Relaxed structures from a DFT study of these cases:
- pseudomorphic Ni on Pt(100)
- Ni (Fm-3m)

They can include metastable forms and reference structures, such as a clean host or a free molecule. Learned potentials proposed many of the starting structures, and made any amorphous part.

Whole layers (NiPt9, net moment 2.9 μB), relaxed in r2SCAN+rVV10 with the first 2 atoms held:
10
Lattice="2.7759 0 0 0 2.7759 0 0 0 37.7" pbc="T T F"
Pt 0 0 2
Pt 1.388 1.388 3.963
Pt 0 0 5.914
Pt 1.389 1.389 7.877
Pt 0 0 9.844
Pt 1.387 1.387 11.807
Pt 2.775 2.775 13.773
Pt 1.393 1.393 15.748
Pt 0.018 0.018 17.777
Ni 1.401 1.401 19.352

Whole layers (NiPt9, net moment 1.4 μB), relaxed in PBEsol with the first 2 atoms held:
10
Lattice="2.7707 0 0 0 2.7707 0 0 0 37.6299" pbc="T T F"
Pt 0 0 1.996
Pt 1.385 1.385 3.955
Pt 0 0 5.901
Pt 1.386 1.386 7.859
Pt 0 0 9.82
Pt 1.386 1.386 11.78
Pt 0.001 0.001 13.742
Pt 1.387 1.387 15.712
Pt 0.002 0.002 17.706
Ni 1.387 1.387 19.28

Whole layers (NiPt9, net moment 1.4 μB), relaxed in rev-vdW-DF2 with the first 2 atoms held:
10
Lattice="2.7964 0 0 0 2.7964 0 0 0 37.9786" pbc="T T F"
Pt 0 0 2.015
Pt 1.398 1.398 3.992
Pt 0.001 0.001 5.956
Pt 1.4 1.4 7.931
Pt 0.002 0.002 9.911
Pt 1.401 1.401 11.889
Pt 0.003 0.003 13.869
Pt 1.402 1.402 15.858
Pt 0.004 0.004 17.874
Ni 1.402 1.402 19.465

Whole layers (NiPt9, net moment 1.6 μB), relaxed in RPBE with the first 2 atoms held:
10
Lattice="2.8235 0 0 0 2.8235 0 0 0 38.3462" pbc="T T F"
Pt 0 0 2.034
Pt 1.412 1.412 4.031
Pt 0 0 6.013
Pt 1.412 1.412 8.007
Pt 0.001 0.001 10.006
Pt 1.413 1.413 12.003
Pt 0.001 0.001 14.003
Pt 1.414 1.414 16.013
Pt 0.003 0.003 18.054
Ni 1.414 1.414 19.662

Whole layers (Ni2Pt9, net moment 3.4 μB), relaxed in r2SCAN+rVV10 with the first 2 atoms held:
11
Lattice="2.7759 0 0 0 2.7759 0 0 0 37.7" pbc="T T F"
Pt 0 0 2
Pt 1.388 1.388 3.963
Pt 0.001 0.001 5.914
Pt 1.391 1.391 7.88
Pt 0.004 0.004 9.847
Pt 1.393 1.393 11.811
Pt 0.007 0.007 13.772
Pt 1.396 1.396 15.745
Pt 0.009 0.009 17.749
Ni 1.396 1.396 19.465
Ni 0.009 0.009 20.788

Whole layers (Ni2Pt9, net moment 1.7 μB), relaxed in PBEsol with the first 2 atoms held:
11
Lattice="2.7707 0 0 0 2.7707 0 0 0 37.6299" pbc="T T F"
Pt 0 0 1.996
Pt 1.385 1.385 3.955
Pt 0.001 0.001 5.901
Pt 1.387 1.387 7.86
Pt 0.002 0.002 9.822
Pt 1.388 1.388 11.782
Pt 0.003 0.003 13.74
Pt 1.389 1.389 15.704
Pt 0.004 0.004 17.69
Ni 1.389 1.389 19.396
Ni 0.004 0.004 20.727

Whole layers (Ni2Pt9, net moment 1.8 μB), relaxed in rev-vdW-DF2 with the first 2 atoms held:
11
Lattice="2.7964 0 0 0 2.7964 0 0 0 37.9786" pbc="T T F"
Pt 0 0 2.015
Pt 1.398 1.398 3.992
Pt 0 0 5.956
Pt 1.399 1.399 7.932
Pt 0.001 0.001 9.912
Pt 1.399 1.399 11.89
Pt 0.001 0.001 13.867
Pt 1.399 1.399 15.85
Pt 0.001 0.001 17.857
Ni 1.399 1.399 19.581
Ni 0.001 0.001 20.93

Whole layers (Ni2Pt9, net moment 1.9 μB), relaxed in RPBE with the first 2 atoms held:
11
Lattice="2.8235 0 0 0 2.8235 0 0 0 38.3462" pbc="T T F"
Pt 0 0 2.034
Pt 1.412 1.412 4.031
Pt 0.001 0.001 6.012
Pt 1.413 1.413 8.008
Pt 0.002 0.002 10.007
Pt 1.415 1.415 12.004
Pt 0.004 0.004 13.999
Pt 1.416 1.416 16.003
Pt 0.004 0.004 18.032
Ni 1.416 1.416 19.787
Ni 0.004 0.004 21.175

Whole layers (Ni3Pt9, net moment 4.2 μB), relaxed in r2SCAN+rVV10 with the first 2 atoms held:
12
Lattice="2.7759 0 0 0 2.7759 0 0 0 37.7" pbc="T T F"
Pt 0 0 2
Pt 1.388 1.388 3.963
Pt 2.775 2.775 5.914
Pt 1.387 1.387 7.878
Pt 2.774 2.774 9.847
Pt 1.386 1.386 11.811
Pt 2.773 2.773 13.774
Pt 1.385 1.385 15.742
Pt 2.773 2.773 17.748
Ni 1.385 1.385 19.407
Ni 2.773 2.773 20.819
Ni 1.385 1.385 22.121

Whole layers (Ni3Pt9, net moment 2.1 μB), relaxed in PBEsol with the first 2 atoms held:
12
Lattice="2.7707 0 0 0 2.7707 0 0 0 37.6299" pbc="T T F"
Pt 0 0 1.996
Pt 1.385 1.385 3.955
Pt 0 0 5.901
Pt 1.385 1.385 7.859
Pt 2.77 2.77 9.821
Pt 1.385 1.385 11.782
Pt 2.77 2.77 13.741
Pt 1.385 1.385 15.702
Pt 2.77 2.77 17.688
Ni 1.384 1.384 19.363
Ni 2.77 2.77 20.748
Ni 1.384 1.384 22.062

Whole layers (Ni3Pt9, net moment 2.2 μB), relaxed in rev-vdW-DF2 with the first 2 atoms held:
12
Lattice="2.7964 0 0 0 2.7964 0 0 0 37.9786" pbc="T T F"
Pt 0 0 2.015
Pt 1.398 1.398 3.992
Pt 0.001 0.001 5.954
Pt 1.399 1.399 7.929
Pt 0.001 0.001 9.908
Pt 1.4 1.4 11.885
Pt 0.002 0.002 13.861
Pt 1.4 1.4 15.839
Pt 0.002 0.002 17.846
Ni 1.401 1.401 19.537
Ni 0.002 0.002 20.942
Ni 1.401 1.401 22.277

Whole layers (Ni3Pt9, net moment 2.5 μB), relaxed in RPBE with the first 2 atoms held:
12
Lattice="2.8235 0 0 0 2.8235 0 0 0 38.3462" pbc="T T F"
Pt 0 0 2.034
Pt 1.412 1.412 4.031
Pt 0 0 6.012
Pt 1.412 1.412 8.007
Pt 0 0 10.007
Pt 1.411 1.411 12.004
Pt 2.823 2.823 14
Pt 1.411 1.411 15.999
Pt 2.823 2.823 18.029
Ni 1.411 1.411 19.748
Ni 2.823 2.823 21.214
Ni 1.411 1.411 22.585

Whole layers (NiPt9, net moment 2.9 μB), relaxed in r2SCAN+rVV10 with the first 2 atoms held:
10
Lattice="2.7759 0 0 0 2.7759 0 0 0 37.7" pbc="T T F"
Pt 0 0 2
Pt 1.388 1.388 3.963
Pt 2.775 2.775 5.913
Pt 1.386 1.386 7.874
Pt 2.773 2.773 9.837
Pt 1.384 1.384 11.801
Pt 2.771 2.771 13.778
Pt 1.381 1.381 15.784
Ni 2.771 2.771 17.488
Pt 1.385 1.385 19.136

Whole layers (NiPt9, net moment 1.5 μB), relaxed in PBEsol with the first 2 atoms held:
10
Lattice="2.7707 0 0 0 2.7707 0 0 0 37.6299" pbc="T T F"
Pt 0 0 1.996
Pt 1.385 1.385 3.955
Pt 0 0 5.901
Pt 1.385 1.385 7.858
Pt 2.77 2.77 9.818
Pt 1.384 1.384 11.779
Pt 2.769 2.769 13.746
Pt 1.384 1.384 15.727
Ni 2.769 2.769 17.427
Pt 1.384 1.384 19.062

Whole layers (NiPt9, net moment 1.6 μB), relaxed in rev-vdW-DF2 with the first 2 atoms held:
10
Lattice="2.7964 0 0 0 2.7964 0 0 0 37.9786" pbc="T T F"
Pt 0 0 2.015
Pt 1.398 1.398 3.992
Pt 0 0 5.956
Pt 1.398 1.398 7.93
Pt 2.796 2.796 9.908
Pt 1.397 1.397 11.886
Pt 2.795 2.795 13.873
Pt 1.396 1.396 15.877
Ni 2.795 2.795 17.591
Pt 1.397 1.397 19.247

Whole layers (NiPt9, net moment 1.9 μB), relaxed in RPBE with the first 2 atoms held:
10
Lattice="2.8235 0 0 0 2.8235 0 0 0 38.3462" pbc="T T F"
Pt 0 0 2.034
Pt 1.412 1.412 4.031
Pt 0 0 6.012
Pt 1.412 1.412 8.006
Pt 2.823 2.823 10.002
Pt 1.411 1.411 12
Pt 2.823 2.823 14.007
Pt 1.411 1.411 16.037
Ni 2.822 2.822 17.785
Pt 1.411 1.411 19.471
